Crystal record: K2SnH6 (Fm-3m)

K2SnH6 was built from K2SiH6 (Fm-3m; itself a constructed crystal) by replacing Si by Sn.

Our DFT code relaxed the cell in HSE06, with our DFT code's soft PAW datasets, plane waves to 420 eV, Gaussian smearing of 0.02 eV. That geometry also served for RPA@r2SCAN (VASP). A copy was also relaxed with r2SCAN (our DFT code).

Computing times, on virtual CPUs of a shared Intel Xeon server
Method | k-points | One run
HSE06 (our DFT code) | 6×6×6 | 82 s on 2 CPUs
HSE06 (VASP) | 3×3×3 | not given
r2SCAN (our DFT code) | 6×6×6 | 34 s on 1 CPU
MS2 (GPAW) | 6×6×6 | not given
mBEEF (VASP) | 6×6×6 | not given
r2SCAN0 (VASP) | 3×3×3 | not given
RPA@r2SCAN (VASP) | n/a | not given
One run is the wall time to compute the 9-atom cell from scratch, at fixed geometry with those k-points, plus any analysis of its bands, orbitals and charges, which differs between methods. Semilocal runs correct the energies, forces and stresses of HSE06 (VASP) and r2SCAN0 (VASP) for a coarse k-mesh, and a single run's time leaves them out. The RPA's time for a cell covers about twenty starts of its program, on the primitive cell and several k-meshes, which count as one run.

The RPA's numerical error is about 5 meV per atom in a crystal with a clear gap and 15 in one without, or at times three times that, so it doesn't resolve smaller differences.

data_K2SnH6
_symmetry_space_group_name_H-M 'Fm-3m'
_symmetry_Int_Tables_number 225
_cell_length_a 8.285
_cell_length_b 8.285
_cell_length_c 8.285
_cell_angle_alpha 90
_cell_angle_beta 90
_cell_angle_gamma 90
loop_
_atom_site_label
_atom_site_fract_x
_atom_site_fract_y
_atom_site_fract_z
H1 0 0 0.2255
Sn1 0 0 0
K1 0.25 0.25 0.25

Property | Method and value
Band gap (eV) | HSE06 gives 2.23, r2SCAN gives 1.69
Formation energy (eV/atom) | HSE06 gives 0.004, r2SCAN gives −0.048, RPA@r2SCAN gives −0.015
Volume per atom (Å³) | HSE06 gives 15.80, r2SCAN gives 15.41
Harmonic-mean electron mass (m_e) | r2SCAN gives 0.398

In HSE06 the gap is indirect; the conduction edge is mainly Sn s. Local-orbital LDA in the program CP2K disagrees on the volume per atom, giving 13.28 Å³. LDA in the program VASP disagrees on the band gap, giving 0.67 eV. The cohesive energies that follow leave out zero-point motion and spin-orbit coupling. Auxiliary-field quantum Monte Carlo (AFQMC, in our DFT code with VASP) gives a cohesive energy of 2.16 ± 0.05 eV/atom at the HSE06 geometry, while PBEsol gives 2.16, r2SCAN gives 2.15, Hartree-Fock gives 1.46 and the RPA on Hartree-Fock's orbitals gives 1.98.

At 0 K, HSE06 finds no imaginary vibration at the zone centre, though the machine-learned potential MACE-MPA-0 finds it unstable, with imaginary vibration in a supercell of 72 atoms (down to 43i cm⁻¹).